Relaxed structures from a DFT study of the gas-phase reaction HfCl4 + SiH3OSiOSiH3 → Hf(SiCl(OSiH3)2)Cl3; second reactant: a molecular model of a twofold Si, surface modeled: silica

They can include metastable forms and fragments. Learned potentials proposed many of the starting structures.

A free molecule (4 Cl, 6 H, 1 Hf, 2 O and 3 Si atoms, singlet), relaxed in ωB97X-D3(BJ):
16
pbc="F F F"
Hf -1.061 -2.517 1.536
Cl -3.069 -2.98 0.487
Cl 0.588 -4.099 1.177
Cl -1.271 -1.765 3.714
Si -0.766 2.583 0.671
H 0.284 3.08 -0.253
H -0.353 2.828 2.075
H -2.049 3.272 0.395
O -1.011 0.968 0.431
Si -0.092 -0.365 0.266
Cl 1.723 0.048 1.214
O 0.255 -0.625 -1.303
Si 1.448 -0.198 -2.362
H 0.959 -0.502 -3.727
H 1.739 1.252 -2.24
H 2.676 -0.98 -2.08

An intermediate (4 Cl, 6 H, 1 Hf, 2 O and 3 Si atoms, singlet), relaxed in ωB97X-D3(BJ):
16
pbc="F F F"
Hf 0.013 0.737 1.123
Cl 1.562 2.465 1.471
Cl -1.955 1.34 2.249
Cl 0.857 -0.941 2.516
Cl -0.862 1.937 -1.089
Si 2.741 0.328 -1.056
H 2.852 1.728 -1.517
H 3.561 0.068 0.142
H 3.067 -0.609 -2.157
O 1.143 0.011 -0.63
Si -0.29 -0.223 -1.63
O -1.091 -0.704 -0.135
Si -2.605 -1.389 0.133
H -3.646 -0.36 -0.071
H -2.599 -1.91 1.513
H -2.747 -2.478 -0.862

The reactants' complex (4 Cl, 6 H, 1 Hf, 2 O and 3 Si atoms, singlet), relaxed in ωB97X-D3(BJ):
16
pbc="F F F"
Hf -1.428 -0.442 -0.801
Cl -3.447 -0.934 0.232
Cl -1.89 -0.402 -3.097
Cl -0.297 -2.519 -0.721
Cl -1.507 2.054 -0.69
Si 0.076 -1.114 2.181
H -1.064 -2.038 2.303
H 1.335 -1.792 1.815
H 0.268 -0.332 3.427
O -0.297 0.052 1.004
Si 0.184 1.797 1.204
O 1.432 1.763 0.113
Si 1.635 1.155 -1.397
H 1.418 2.179 -2.437
H 0.624 0.068 -1.628
H 2.957 0.503 -1.507
